Relaxed point defects in Ti2GeZr (P4/mmm)

Each is one defect in a periodic cell, named by the atoms that it adds and removes. Nearby atoms may have rearranged, and its site needn't be the most stable one. Unless it was free, the lattice is the bulk crystal's, which may come from another functional.

One interstitial He atom (Ge8HeTi16Zr8, net moment 0.6 μB), relaxed in r2SCAN with the lattice free:
33
Lattice="-3.8614 -3.8563 0 0 7.7125 0 0 19.2813 -19.6186" pbc="T T T"
Ti 0 21.209 -19.615
Ge 0 19.272 -17.731
Ge 0 23.147 -17.731
Zr -1.851 17.353 -17.003
Zr -2.011 21.209 -17.003
He 0 21.209 -15.884
Zr 0 15.505 -14.787
Zr 0 19.202 -14.787
Ge -1.94 13.497 -14.037
Ge -1.921 17.353 -14.037
Ti -1.931 11.569 -12.07
Ti 0 13.497 -12.141
Ti -1.931 15.425 -12.07
Ti 0 17.353 -12.11
Ti -1.95 9.641 -9.782
Ti 0 11.556 -9.797
Ti -1.912 13.497 -9.782
Ti 0 15.437 -9.797
Ti -1.931 7.713 -7.472
Ti 0 9.641 -7.484
Ti -1.931 11.569 -7.472
Ti 0 13.497 -7.488
Ge -1.93 5.784 -5.511
Ge -1.932 9.641 -5.511
Zr 0 7.714 -4.793
Zr 0 11.568 -4.793
Zr -1.934 1.928 -2.674
Zr -1.927 5.784 -2.674
Ge 0 3.85 -1.973
Ge 0 7.719 -1.973
Ti -1.931 0 -0.043
Ti -1.931 3.856 -0.043
Ti 0 5.784 -0.028
